Relaxed structures from a DFT study of benzaldehyde adsorbed on bare θ-TaN(0001), ending in Ta

They can include metastable forms and reference structures, such as a clean host or a free molecule. Learned potentials proposed many of the starting structures, and made any amorphous part.

A slab (C7H6N36OTa48), relaxed in r2SCAN+rVV10 with the first 36 atoms held:
98
Lattice="10.1499 0 0 -5.0749 8.79 0 0 0 30" pbc="T T F"
Ta 0 0 5
Ta 5.075 0 5
Ta 2.537 1.465 5
Ta 7.612 1.465 5
Ta 0 2.93 5
Ta 5.075 2.93 5
Ta -2.537 4.395 5
Ta 2.537 4.395 5
Ta 0 5.86 5
Ta 5.075 5.86 5
Ta -2.537 7.325 5
Ta 2.537 7.325 5
N 3.383 0 6.44
N 8.458 0 6.44
N 0.846 1.465 6.44
N 5.921 1.465 6.44
N -1.692 2.93 6.44
N 3.383 2.93 6.44
N 0.846 4.395 6.44
N 5.921 4.395 6.44
N -1.692 5.86 6.44
N 3.383 5.86 6.44
N -4.229 7.325 6.44
N 0.846 7.325 6.44
Ta 0 0 7.88
Ta 5.075 0 7.88
Ta 2.537 1.465 7.88
Ta 7.612 1.465 7.88
Ta 0 2.93 7.88
Ta 5.075 2.93 7.88
Ta -2.537 4.395 7.88
Ta 2.537 4.395 7.88
Ta 0 5.86 7.88
Ta 5.075 5.86 7.88
Ta -2.537 7.325 7.88
Ta 2.537 7.325 7.88
N 3.386 0.001 9.324
N 0.847 1.464 9.324
N 5.917 1.462 9.323
N -1.69 2.929 9.318
N 3.384 2.929 9.321
N 0.846 4.394 9.322
N 5.919 4.395 9.32
N -1.692 5.859 9.32
N 3.38 5.861 9.323
N 0.845 7.325 9.327
N 5.919 7.327 9.321
N 3.384 8.786 9.322
Ta 2.542 1.465 10.772
Ta 7.611 1.462 10.751
Ta 0.005 2.93 10.762
Ta 5.075 2.929 10.764
Ta 2.536 4.392 10.768
Ta 7.61 4.394 10.76
Ta -0.003 5.857 10.77
Ta 5.07 5.862 10.765
Ta -2.538 7.328 10.762
Ta 2.535 7.326 10.777
Ta -5.074 8.789 10.769
Ta -0.002 8.785 10.78
N 0.863 1.472 12.195
N 5.899 1.458 12.186
N -1.686 2.94 12.171
N 3.391 2.931 12.194
N 0.853 4.4 12.188
N 5.915 4.399 12.186
N -1.7 5.859 12.178
N 3.377 5.861 12.193
N -4.223 7.316 12.182
N 0.842 7.314 12.197
N -1.696 8.787 12.192
N 3.393 8.781 12.182
Ta 2.527 1.462 13.646
Ta 7.595 1.492 13.58
Ta 5.066 2.958 13.648
Ta -2.539 4.427 13.643
Ta 2.554 4.423 13.648
Ta 5.091 5.844 13.641
Ta -2.538 7.289 13.627
Ta -0.003 2.941 13.674
Ta 0.011 5.861 13.653
Ta 2.523 7.287 13.681
Ta -5.054 8.76 13.687
Ta -0.031 8.784 13.786
C 6.137 1.565 15.385
C 8.375 2.763 15.445
C 8.302 0.287 15.611
C 0.367 1.463 15.619
O 5.406 0.418 15.684
C 7.578 1.541 15.738
C 9.751 0.208 15.831
H 5.633 2.512 15.76
C -0.318 2.779 15.799
H 7.852 3.702 15.77
H 2.657 8.176 15.924
H 1.368 1.445 16.071
H 5.052 8.272 16.54
H 0.002 3.412 16.617

A slab (C7H6N36OTa48), relaxed in rev-vdW-DF2 with the first 36 atoms held:
98
Lattice="10.1844 0 0 -5.0922 8.8199 0 0 0 30.102" pbc="T T F"
Ta 0 0 5.017
Ta 5.092 0 5.017
Ta 2.546 1.47 5.017
Ta 7.638 1.47 5.017
Ta 0 2.94 5.017
Ta 5.092 2.94 5.017
Ta -2.546 4.41 5.017
Ta 2.546 4.41 5.017
Ta 0 5.88 5.017
Ta 5.092 5.88 5.017
Ta -2.546 7.35 5.017
Ta 2.546 7.35 5.017
N 3.394 0 6.462
N 8.487 0 6.462
N 0.849 1.47 6.462
N 5.941 1.47 6.462
N -1.698 2.94 6.462
N 3.395 2.94 6.462
N 0.849 4.41 6.462
N 5.941 4.41 6.462
N -1.698 5.88 6.462
N 3.394 5.88 6.462
N -4.243 7.35 6.462
N 0.849 7.35 6.462
Ta 0 0 7.907
Ta 5.092 0 7.907
Ta 2.546 1.47 7.907
Ta 7.638 1.47 7.907
Ta 0 2.94 7.907
Ta 5.092 2.94 7.907
Ta -2.546 4.41 7.907
Ta 2.546 4.41 7.907
Ta 0 5.88 7.907
Ta 5.092 5.88 7.907
Ta -2.546 7.35 7.907
Ta 2.546 7.35 7.907
N 3.398 0 9.355
N 0.849 1.469 9.356
N 5.938 1.467 9.354
N -1.696 2.94 9.351
N 3.395 2.939 9.352
N 0.848 4.409 9.354
N 5.94 4.41 9.353
N -1.698 5.878 9.352
N 3.392 5.882 9.356
N -4.246 7.353 9.354
N 0.848 7.35 9.358
N 3.396 8.817 9.354
Ta 0.002 0 10.806
Ta 2.55 1.471 10.807
Ta 7.638 1.468 10.788
Ta 0.005 2.94 10.8
Ta 5.093 2.94 10.799
Ta 2.545 4.409 10.803
Ta 7.636 4.408 10.799
Ta -0.003 5.877 10.806
Ta 5.087 5.883 10.803
Ta -2.547 7.352 10.799
Ta 2.544 7.352 10.813
Ta -0.002 8.815 10.813
N 0.863 1.478 12.234
N 5.917 1.462 12.226
N -1.687 2.948 12.218
N 3.401 2.943 12.229
N 0.856 4.415 12.227
N 5.936 4.414 12.229
N -1.706 5.877 12.219
N 3.388 5.884 12.232
N -4.237 7.342 12.223
N 0.845 7.342 12.235
N -1.7 8.816 12.228
N 3.406 8.814 12.227
Ta 7.615 1.496 13.624
Ta 2.539 1.467 13.683
Ta 0.006 2.953 13.728
Ta 5.078 2.968 13.688
Ta -2.547 4.442 13.691
Ta 2.557 4.435 13.685
Ta 0.014 5.879 13.694
Ta 5.105 5.868 13.686
Ta -2.548 7.315 13.671
Ta 2.536 7.319 13.722
Ta -5.067 8.795 13.732
Ta -0.036 8.812 13.816
C 6.132 1.579 15.425
C 8.372 2.77 15.516
C 8.288 0.287 15.671
O 5.386 0.433 15.727
C 0.314 1.464 15.758
C 7.57 1.548 15.794
H 5.626 2.539 15.796
H 7.844 3.72 15.834
C 9.739 0.209 15.895
C -0.361 2.776 15.871
H 2.616 8.2 15.974
H 1.319 1.44 16.21
H -0.016 3.473 16.637
H 5.027 8.258 16.567

A slab (C7H6N36OTa48), relaxed in vdW-DF2 with the first 36 atoms held:
98
Lattice="10.427 0 0 -5.2135 9.03 0 0 0 30.819" pbc="T T F"
Ta 0 0 5.137
Ta 5.214 0 5.137
Ta 2.606 1.505 5.137
Ta 7.82 1.505 5.137
Ta 0 3.01 5.137
Ta 5.214 3.01 5.137
Ta -2.606 4.515 5.137
Ta 2.606 4.515 5.137
Ta 0 6.02 5.137
Ta 5.213 6.02 5.137
Ta -2.606 7.525 5.137
Ta 2.606 7.525 5.137
N 3.475 0 6.616
N 8.689 0 6.616
N 0.869 1.505 6.616
N 6.083 1.505 6.616
N -1.738 3.01 6.616
N 3.475 3.01 6.616
N 0.869 4.515 6.616
N 6.083 4.515 6.616
N -1.738 6.02 6.616
N 3.475 6.02 6.616
N -4.345 7.525 6.616
N 0.869 7.525 6.616
Ta 0 0 8.095
Ta 5.214 0 8.095
Ta 2.606 1.505 8.095
Ta 7.82 1.505 8.095
Ta 0 3.01 8.095
Ta 5.214 3.01 8.095
Ta -2.606 4.515 8.095
Ta 2.606 4.515 8.095
Ta 0 6.02 8.095
Ta 5.213 6.02 8.095
Ta -2.606 7.525 8.095
Ta 2.606 7.525 8.095
N 3.479 -0.001 9.576
N 0.868 1.504 9.58
N 6.081 1.502 9.576
N -1.736 3.009 9.576
N 3.476 3.01 9.572
N 0.868 4.511 9.576
N 6.082 4.515 9.573
N -1.739 6.017 9.572
N 3.474 6.022 9.574
N -4.347 7.529 9.576
N 0.868 7.526 9.578
N 3.477 9.029 9.577
Ta 0.002 0.003 11.077
Ta 2.611 1.506 11.063
Ta 7.822 1.503 11.054
Ta 0.005 3.007 11.069
Ta 5.217 3.01 11.055
Ta 2.606 4.514 11.056
Ta 7.819 4.509 11.057
Ta -0.005 6.016 11.059
Ta 5.208 6.025 11.056
Ta -2.608 7.527 11.056
Ta 2.605 7.532 11.069
Ta 0 9.024 11.073
N 8.701 0.003 12.523
N 0.882 1.511 12.526
N 6.071 1.499 12.515
N -1.725 3.009 12.521
N 3.487 3.02 12.501
N 0.873 4.513 12.506
N 6.075 4.52 12.505
N -1.753 6.012 12.496
N 3.464 6.029 12.505
N -4.34 7.522 12.506
N 0.862 7.513 12.507
N -1.738 9.022 12.504
Ta 2.615 1.502 13.999
Ta 7.793 1.535 13.974
Ta 5.201 3.05 14.009
Ta 2.615 4.529 14.005
Ta -2.612 4.564 14.018
Ta 0.013 6.014 14.007
Ta 5.224 6.01 14.002
Ta -2.617 7.496 13.999
Ta 2.59 7.464 14.033
Ta 0.034 3.035 14.096
Ta -5.172 9.002 14.106
Ta -0.039 9.007 14.169
C 6.276 1.625 15.846
C 8.505 2.822 15.998
O 5.52 0.446 16.094
C 8.437 0.331 16.154
C 7.719 1.585 16.21
H 5.761 2.535 16.243
H 7.979 3.75 16.295
C 9.895 0.288 16.377
C -0.473 2.81 16.351
H 2.66 8.463 16.431
C 0.167 1.537 16.493
H 1.171 1.518 16.902
H -0.073 3.649 16.905
H 5.087 8.465 16.906
